Relaxed point defects in VTaC2 (I41/amd)

Each is one defect in a periodic cell, named by the atoms that it adds and removes. Nearby atoms may have rearranged, and its site needn't be the most stable one. Unless it was free, the lattice is the bulk crystal's, which may come from another functional.

One interstitial H atom (C24HTa12V12), relaxed in r2SCAN with the lattice free:
49
Lattice="-6.5566 2.182 -4.3388 6.5429 -2.1913 -4.3228 -6.5491 -6.5421 -4.3481" pbc="T T T"
C -6.553 -6.53 -10.876
Ta -4.358 -6.527 -10.843
C -4.364 -4.358 -10.827
Ta -2.185 -6.559 -8.678
C -0.001 -6.553 -8.661
Ta -6.537 -6.531 -8.696
C -4.36 -6.543 -8.656
C -10.905 -4.351 -8.713
V -8.745 -4.363 -8.716
C -6.558 -4.366 -8.72
V -4.322 -4.364 -8.681
C -2.181 -4.364 -8.707
V -0.057 -4.39 -8.679
V -13.074 -4.332 -8.665
C -4.369 -2.198 -8.683
Ta -2.166 -2.171 -8.695
C -0.002 -2.173 -8.64
V -4.449 -2.246 -6.708
C 0 -4.365 -6.554
C -4.369 -4.349 -6.55
V -0.034 -6.566 -6.547
C -6.538 -6.536 -6.501
V -4.348 -6.496 -6.507
C -2.193 -6.542 -6.496
C -8.729 -4.356 -6.549
Ta -6.561 -4.363 -6.526
Ta 2.175 -4.364 -6.482
Ta -2.18 -4.344 -6.522
C -6.555 -2.181 -6.507
C -2.189 -2.18 -6.486
C 2.183 -2.174 -6.478
V -8.691 -2.143 -6.506
V 0.015 -2.147 -6.506
Ta -6.518 0.008 -6.509
C -4.366 -0.006 -6.536
Ta -2.201 -0.01 -6.502
H -3.657 -1.774 -5.084
Ta -0.006 -4.381 -4.37
C 0.044 -2.183 -4.365
V 2.144 -2.188 -4.377
C 4.371 -2.185 -4.36
Ta -4.361 -4.388 -4.346
C -2.174 -4.353 -4.323
C -4.4 -2.191 -4.349
V -2.004 -2.201 -4.262
C -2.178 -0.009 -4.316
Ta -4.384 0.079 -4.313
C -2.164 -2.168 -2.201
V -2.18 -0.018 -2.212
